Relaxed structures: Zr5AgSn3

The amount of Ga in Zr5AgSn3 was varied, by putting it in place of one Sn atom in cells of 36 and 18 atoms. In each cell the atoms and the lattice relaxed.

Zr5AgSn3 (P63/mcm), relaxed in HSE06:
{"group": "P6_3/mcm", "cell": {"a": 8.701, "c": 5.918}, "sites": [["Ag", "2b", 0, 0, 0], ["Sn", "6g", 0, 0.3753, 0.75], ["Zr", "4d", "1/3", "2/3", 0], ["Zr", "6g", 0, 0.2872, 0.25]]}

Ga substituting for Sn in Zr5AgSn3 (P63/mcm), 8.33% Ga, relaxed in r2SCAN:
{"group": "Amm2", "cell": {"a": 11.847, "b": 15.081, "c": 8.697}, "sites": [["Ag", "4c", 0.13, 0, 0.988], ["Ag", "4c", 0.3788, 0, 0.0168], ["Ga", "2b", 0.5, 0, 0.6265], ["Sn", "2a", 0, 0, 0.6224], ["Sn", "4c", 0.2473, 0, 0.3754], ["Sn", "4d", 0, 0.1891, 0.1885], ["Sn", "4e", 0.5, 0.1865, 0.1853], ["Sn", "8f", 0.2505, 0.1875, 0.8122], ["Zr", "2a", 0, 0, 0.2759], ["Zr", "2b", 0.5, 0, 0.3062], ["Zr", "4c", 0.2651, 0, 0.7121], ["Zr", "4d", 0, 0.1431, 0.8594], ["Zr", "4e", 0.5, 0.137, 0.8474], ["Zr", "8f", 0.1256, 0.1661, 0.4997], ["Zr", "8f", 0.247, 0.1433, 0.1428], ["Zr", "8f", 0.3763, 0.1659, 0.5011]]}

Ga substituting for Sn in Zr5AgSn3 (P63/mcm), 8.33% Ga, relaxed in PBEsol:
{"group": "Amm2", "cell": {"a": 11.709, "b": 14.948, "c": 8.616}, "sites": [["Ag", "4c", 0.1298, 0, 0.9884], ["Ag", "4c", 0.3788, 0, 0.0164], ["Ga", "2b", 0.5, 0, 0.6267], ["Sn", "2a", 0, 0, 0.6221], ["Sn", "4c", 0.2471, 0, 0.3756], ["Sn", "4d", 0, 0.1892, 0.1887], ["Sn", "4e", 0.5, 0.1864, 0.1851], ["Sn", "8f", 0.2504, 0.1877, 0.8121], ["Zr", "2a", 0, 0, 0.2754], ["Zr", "2b", 0.5, 0, 0.3055], ["Zr", "4c", 0.2646, 0, 0.7129], ["Zr", "4d", 0, 0.1427, 0.8598], ["Zr", "4e", 0.5, 0.137, 0.8477], ["Zr", "8f", 0.1257, 0.1662, 0.4997], ["Zr", "8f", 0.2473, 0.1429, 0.1424], ["Zr", "8f", 0.3764, 0.1659, 0.5011]]}

Ga substituting for Sn in Zr5AgSn3 (P63/mcm), 8.33% Ga, relaxed in HSE06:
{"group": "Amm2", "cell": {"a": 11.833, "b": 15.027, "c": 8.672}, "sites": [["Ag", "4c", 0.1296, 0, 0.9863], ["Ag", "4c", 0.3785, 0, 0.0172], ["Ga", "2b", 0.5, 0, 0.6281], ["Sn", "2a", 0, 0, 0.6232], ["Sn", "4c", 0.2475, 0, 0.3742], ["Sn", "4d", 0, 0.1882, 0.1873], ["Sn", "4e", 0.5, 0.186, 0.1855], ["Sn", "8f", 0.2506, 0.1868, 0.8131], ["Zr", "2a", 0, 0, 0.2776], ["Zr", "2b", 0.5, 0, 0.3084], ["Zr", "4c", 0.2654, 0, 0.7095], ["Zr", "4d", 0, 0.145, 0.8575], ["Zr", "4e", 0.5, 0.1383, 0.8472], ["Zr", "8f", 0.1255, 0.166, 0.4995], ["Zr", "8f", 0.2465, 0.1445, 0.1444], ["Zr", "8f", 0.3761, 0.1661, 0.5013]]}

Ga substituting for Sn in Zr5AgSn3 (P63/mcm), 16.7% Ga, relaxed in r2SCAN:
18
Lattice="0 0 5.907 8.6835 0 0 -4.3418 7.5191 0" pbc="T T T"
Ag 0.043 0 0.018
Zr 4.352 2.477 0.011
Zr 0.01 5.043 0.011
Zr 2.573 0 1.477
Ga 5.417 0 1.477
Zr 7.359 2.085 1.477
Sn 1.601 2.814 1.477
Sn 5.942 4.706 1.477
Zr 3.018 5.434 1.477
Ag 0.043 0 2.936
Zr 4.352 2.477 2.942
Zr 0.01 5.043 2.942
Sn 3.267 0 4.43
Zr 6.199 0 4.43
Zr 1.241 2.152 4.43
Sn -1.626 2.827 4.43
Sn 2.716 4.692 4.43
Zr 5.583 5.367 4.43

Ga substituting for Sn in Zr5AgSn3 (P63/mcm), 16.7% Ga, relaxed in PBEsol:
18
Lattice="0 0 5.8374 8.6026 0 0 -4.3013 7.4547 0" pbc="T T T"
Ag 0.04 0 0.017
Zr 4.311 2.457 0.011
Zr 0.01 4.997 0.011
Zr 2.545 0 1.459
Ga 5.371 0 1.459
Zr 7.294 2.067 1.459
Sn 1.585 2.787 1.459
Sn 5.886 4.667 1.459
Zr 2.993 5.388 1.459
Ag 0.04 0 2.902
Zr 4.311 2.457 2.908
Zr 0.01 4.997 2.908
Sn 3.235 0 4.378
Zr 6.145 0 4.378
Zr 1.228 2.13 4.378
Sn -1.61 2.801 4.378
Sn 2.691 4.653 4.378
Zr -3.073 5.324 4.378

Ga substituting for Sn in Zr5AgSn3 (P63/mcm), 16.7% Ga, relaxed in HSE06:
18
Lattice="0 0 5.897 8.6631 0 0 -4.3315 7.496 0" pbc="T T T"
Ag 0.035 0 0.017
Zr 4.342 2.47 0.011
Zr 0.011 5.026 0.011
Zr 2.58 0 1.474
Ga 5.415 0 1.474
Zr 7.337 2.103 1.474
Sn 1.594 2.797 1.474
Sn 5.926 4.699 1.474
Zr 3.006 5.393 1.474
Ag 0.035 0 2.932
Zr 4.342 2.47 2.938
Zr 0.011 5.026 2.938
Sn 3.25 0 4.423
Zr 6.162 0 4.423
Zr 1.25 2.161 4.423
Sn -1.616 2.809 4.423
Sn 2.715 4.687 4.423
Zr -3.081 5.335 4.423
